Relaxed crystal structures

CuTi2Se4 (C2/m), relaxed in r2SCAN+rVV10:
{"group": "I2/m", "cell": {"a": 6.198, "b": 3.589, "c": 12.093, "beta": 89.95}, "sites": [["Cu", "2a", 0, 0, 0], ["Ti", "4i", 0.9875, 0, 0.2497], ["Se", "4i", 0.3296, 0, 0.3746], ["Se", "4i", 0.3385, 0, 0.8786]]}

Sc2HfSe4 (C2/m), relaxed in r2SCAN+rVV10:
{"group": "I2/m", "cell": {"a": 6.722, "b": 3.83, "c": 12.313, "beta": 89.81}, "sites": [["Hf", "2a", 0, 0, 0], ["Sc", "4i", 0.9816, 0, 0.2548], ["Se", "4i", 0.3352, 0, 0.373], ["Se", "4i", 0.3312, 0, 0.8816]]}

Sc2HfSe4 (Cmmm), relaxed in r2SCAN+rVV10:
{"group": "Cmmm", "cell": {"a": 7.699, "b": 10.669, "c": 3.774}, "sites": [["Hf", "2a", 0, 0, 0], ["Sc", "4f", 0.25, 0.25, 0.5], ["Se", "4h", 0.2506, 0, 0.5], ["Se", "4i", 0, 0.2557, 0]]}

Lu2ZrSe4 (Cmmm), relaxed in r2SCAN+rVV10:
{"group": "Cmmm", "cell": {"a": 7.951, "b": 10.913, "c": 3.858}, "sites": [["Zr", "2a", 0, 0, 0], ["Lu", "4f", 0.25, 0.25, 0.5], ["Se", "4h", 0.2465, 0, 0.5], ["Se", "4i", 0, 0.2563, 0]]}

Y2ThSe4 (Cmmm), relaxed in r2SCAN+rVV10:
{"group": "Cmmm", "cell": {"a": 8.032, "b": 11.429, "c": 4.125}, "sites": [["Th", "2a", 0, 0, 0], ["Y", "4f", 0.25, 0.25, 0.5], ["Se", "4h", 0.2609, 0, 0.5], ["Se", "4i", 0, 0.2603, 0]]}

CaHf2Se4 (P2/m), relaxed in r2SCAN+rVV10:
{"group": "P2/m", "cell": {"a": 6.464, "b": 3.796, "c": 7.162, "beta": 107.41}, "sites": [["Hf", "1a", 0, 0, 0], ["Hf", "1e", 0.5, 0.5, 0], ["Ca", "1f", 0, 0.5, 0.5], ["Se", "2m", 0.264, 0, 0.7648], ["Se", "2n", 0.7522, 0.5, 0.7683]]}

Sc2HfSe4 (Cmmm), relaxed in PBEsol:
{"group": "Cmmm", "cell": {"a": 7.646, "b": 10.566, "c": 3.733}, "sites": [["Hf", "2a", 0, 0, 0], ["Sc", "4f", 0.25, 0.25, 0.5], ["Se", "4h", 0.2535, 0, 0.5], ["Se", "4i", 0, 0.2578, 0]]}

Sc2HfSe4 (C2/m), relaxed in PBEsol:
{"group": "C2/m", "cell": {"a": 12.457, "b": 3.766, "c": 6.512, "beta": 101.12}, "sites": [["Hf", "2d", 0.5, 0, 0.5], ["Sc", "4i", 0.7526, 0, 0.2506], ["Se", "4i", 0.121, 0, 0.3606], ["Se", "4i", 0.3788, 0, 0.1233]]}

Sc2HfSe4 (I4/mmm), relaxed in PBEsol:
{"group": "I4/mmm", "cell": {"a": 5.311, "c": 10.595}, "sites": [["Hf", "2a", 0, 0, 0], ["Sc", "4d", 0, 0.5, 0.25], ["Se", "4c", 0, 0.5, 0], ["Se", "4e", 0, 0, 0.2594]]}

Lu2ScSe4 (Cmmm), relaxed in r2SCAN+rVV10:
{"group": "Cmmm", "cell": {"a": 7.93, "b": 10.931, "c": 3.902}, "sites": [["Sc", "2a", 0, 0, 0], ["Lu", "4f", 0.25, 0.25, 0.5], ["Se", "4h", 0.2406, 0, 0.5], ["Se", "4i", 0, 0.2533, 0]]}

Sc2HfSe4 (Pm), relaxed in r2SCAN+rVV10:
{"group": "Pm", "cell": {"a": 6.421, "b": 3.731, "c": 12.887, "beta": 89.17}, "sites": [["Hf", "1a", 0.333, 0, 0.003], ["Hf", "1b", 0.8513, 0.5, 0.004], ["Sc", "1a", 0.673, 0, 0.2479], ["Sc", "1a", 0.01, 0, 0.4994], ["Sc", "1b", 0.5091, 0.5, 0.4995], ["Sc", "1a", 0.3421, 0, 0.742], ["Se", "1a", 0.0105, 0, 0.1337], ["Se", "1b", 0.4978, 0.5, 0.1315], ["Se", "1a", 0.3419, 0, 0.3774], ["Se", "1b", 0.8479, 0.5, 0.3731], ["Se", "1a", 0.6779, 0, 0.6231], ["Se", "1b", 0.1642, 0.5, 0.6262], ["Se", "1a", 0.009, 0, 0.873], ["Se", "1b", 0.5117, 0.5, 0.8736]]}

Sc2HfSe4 (P21/m), relaxed in r2SCAN+rVV10:
{"group": "P2_1/m", "cell": {"a": 6.563, "b": 3.763, "c": 12.699, "beta": 99.68}, "sites": [["Hf", "2e", 0.2123, 0.25, 0.005], ["Sc", "2e", 0.5062, 0.75, 0.2448], ["Sc", "2e", 0.7561, 0.25, 0.5004], ["Se", "2e", 0.1224, 0.75, 0.1405], ["Se", "2e", 0.6182, 0.25, 0.1137], ["Se", "2e", 0.379, 0.25, 0.3739], ["Se", "2e", 0.8752, 0.75, 0.374]]}
